Relaxed crystal structures

Mg2ZnS3 (Cc), relaxed in HSE06:
{"group": "Cc", "cell": {"a": 6.833, "b": 11.859, "c": 6.826, "beta": 109.17}, "sites": [["Mg", "4a", 0, 0.0836, 0], ["Mg", "4a", 0.0011, 0.2526, 0.5005], ["Zn", "4a", 0.0017, 0.4185, 0.0018], ["S", "4a", 0.3673, 0.4157, 0.1211], ["S", "4a", 0.379, 0.2446, 0.622], ["S", "4a", 0.3808, 0.0784, 0.1339]]}

BaMg2S3 (Immm), relaxed in HSE06:
{"group": "Immm", "cell": {"a": 4.089, "b": 5.204, "c": 12.988}, "sites": [["Ba", "2a", 0, 0, 0], ["Mg", "4i", 0, 0, 0.31], ["S", "2c", 0.5, 0.5, 0], ["S", "4j", 0.5, 0, 0.1992]]}

BaMg2S3 (C2/m), relaxed in HSE06:
{"group": "C2/m", "cell": {"a": 16.567, "b": 3.962, "c": 8.428, "beta": 104.19}, "sites": [["Ba", "4i", 0.1476, 0, 0.5755], ["Mg", "4i", 0.1725, 0, 0.0794], ["Mg", "4i", 0.5014, 0, 0.1978], ["S", "2a", 0, 0, 0], ["S", "2d", 0, 0.5, 0.5], ["S", "4i", 0.661, 0, 0.2842], ["S", "4i", 0.3374, 0, 0.1284]]}

Mg2ZnS3 (Cmc21), relaxed in HSE06:
{"group": "Cmc2_1", "cell": {"a": 11.895, "b": 6.867, "c": 6.395}, "sites": [["Zn", "4a", 0, 0.1636, 0.5], ["Mg", "8b", 0.1652, 0.3317, -0.0014], ["S", "8b", 0.1619, 0.3287, 0.3823], ["S", "4a", 0, 0.1568, 0.8691]]}

MgBeS2 (Pna21), relaxed in HSE06:
{"group": "Pna2_1", "cell": {"a": 6.367, "b": 7.548, "c": 6.027}, "sites": [["Be", "4a", 0.0733, 0.1259, 0], ["Mg", "4a", 0.091, 0.6213, 0.9949], ["S", "4a", 0.0541, 0.1025, 0.3503], ["S", "4a", 0.105, 0.6485, 0.4011]]}
